Relaxed surfaces of AgGaGeS4 (I-4)

Miller indices refer to the conventional cell with roughly a = 5.6 Å, c = 9.8 Å. A slab's termination, or an adsorbate's site, needn't be the most stable one. Unless it was free, the lattice is the bulk crystal's, which may come from another functional.

A (100) slab (4 Ag, 4 Ga, 4 Ge and 16 S atoms), relaxed in r2SCAN+rVV10:
28
Lattice="5.6772 0 0 0 9.6443 0 0 0 25.8621" pbc="T T F"
S 4.471 5.958 7.04
S 1.242 8.521 7.426
Ge 5.511 7.121 8.455
Ag 3.008 5.199 8.829
Ga 2.455 9.172 9.124
S 1.587 1.408 9.989
S 4.252 8.297 10.002
S 1.163 6.187 10.066
S 4.292 3.502 10.234
Ag 0.044 0.063 11.486
Ge 2.857 2.43 11.54
Ga 0.006 4.831 11.465
S 1.368 3.536 12.773
S 4.418 6.12 12.879
S 4.098 1.298 12.983
S 1.471 8.358 13.089
Ge 5.659 7.252 14.322
Ga 2.833 0.009 14.397
Ag 2.794 4.885 14.376
S 4.224 8.325 15.628
S 1.676 1.365 15.796
S 4.263 3.475 15.86
S 1.252 6.23 15.873
Ga 0.384 4.35 16.738
Ag 5.507 0.377 17.033
Ge 3.004 2.299 17.407
S 1.597 3.699 18.436
S 4.045 1.136 18.823

A (110) slab (4 Ag, 4 Ga, 4 Ge and 16 S atoms), relaxed in r2SCAN+rVV10 with the first 14 atoms held:
28
Lattice="6.2744 0 0 -1.1376 6.1704 0 0 0 28.6682" pbc="T T F"
S 2.393 0.811 11.214
Ag 0 0 11.285
Ga 2.568 3.085 11.285
S 4.773 3.67 11.356
S 1.508 3.876 13.145
Ge -0.569 3.085 13.292
S 5.305 0.899 13.439
S 4.962 3.896 15.229
Ga 0 0 15.3
Ag 2.568 3.085 15.3
S 2.205 0.585 15.37
S 5.214 0.79 17.16
Ge 3.137 0 17.307
S 1.599 3.985 17.454
S 4.959 3.999 6.408
S 2.159 0.657 7.42
Ag 3.093 3.147 7.629
Ga -0.978 5.704 7.591
S 5.251 0.776 9.074
Ge 3.162 0.004 9.275
S 1.598 3.981 9.414
S 2.391 0.85 19.217
Ga 2.627 3.131 19.302
S 4.778 3.905 19.289
Ag 6.201 0.281 19.598
Ge -0.357 2.719 20.759
S 1.537 3.673 21.222
S 5.099 1.059 21.715

A (100) slab (6 Ag, 6 Ga, 6 Ge and 24 S atoms), relaxed in r2SCAN+rVV10 with the first 18 atoms held:
42
Lattice="5.6772 0 0 0 9.6443 0 0 0 31.5393" pbc="T T F"
S 1.365 3.502 12.777
S 4.412 6.143 12.877
S 4.104 1.321 12.985
S 1.473 8.324 13.085
Ga 2.839 0 14.35
Ag 2.839 4.822 14.35
Ge 0 7.233 14.35
S 4.204 8.324 15.616
S 1.573 1.321 15.716
S 1.265 6.143 15.823
S 4.312 3.502 15.924
Ag 0 0 17.189
Ge 2.839 2.411 17.189
Ga 0 4.822 17.189
S 1.365 3.502 18.454
S 4.412 6.143 18.554
S 4.104 1.321 18.662
S 1.473 8.324 18.762
S 4.473 5.949 7.047
S 1.246 8.508 7.43
Ge 5.518 7.109 8.462
Ag 3.009 5.197 8.837
Ga 2.464 9.157 9.125
S 1.591 1.391 9.985
S 4.26 8.288 10.008
S 1.166 6.176 10.077
S 4.3 3.505 10.237
Ag 0.047 0.057 11.496
Ge 2.855 2.431 11.524
Ga 0.006 4.83 11.491
Ga 2.833 0.008 20.048
Ag 2.792 4.879 20.043
Ge 5.661 7.253 20.015
S 4.216 8.327 21.302
S 1.672 1.354 21.463
S 4.256 3.466 21.532
S 1.248 6.213 21.554
Ga 0.375 4.335 22.415
Ag 5.507 0.375 22.703
Ge 2.998 2.287 23.078
S 1.592 3.686 24.109
S 4.042 1.126 24.493
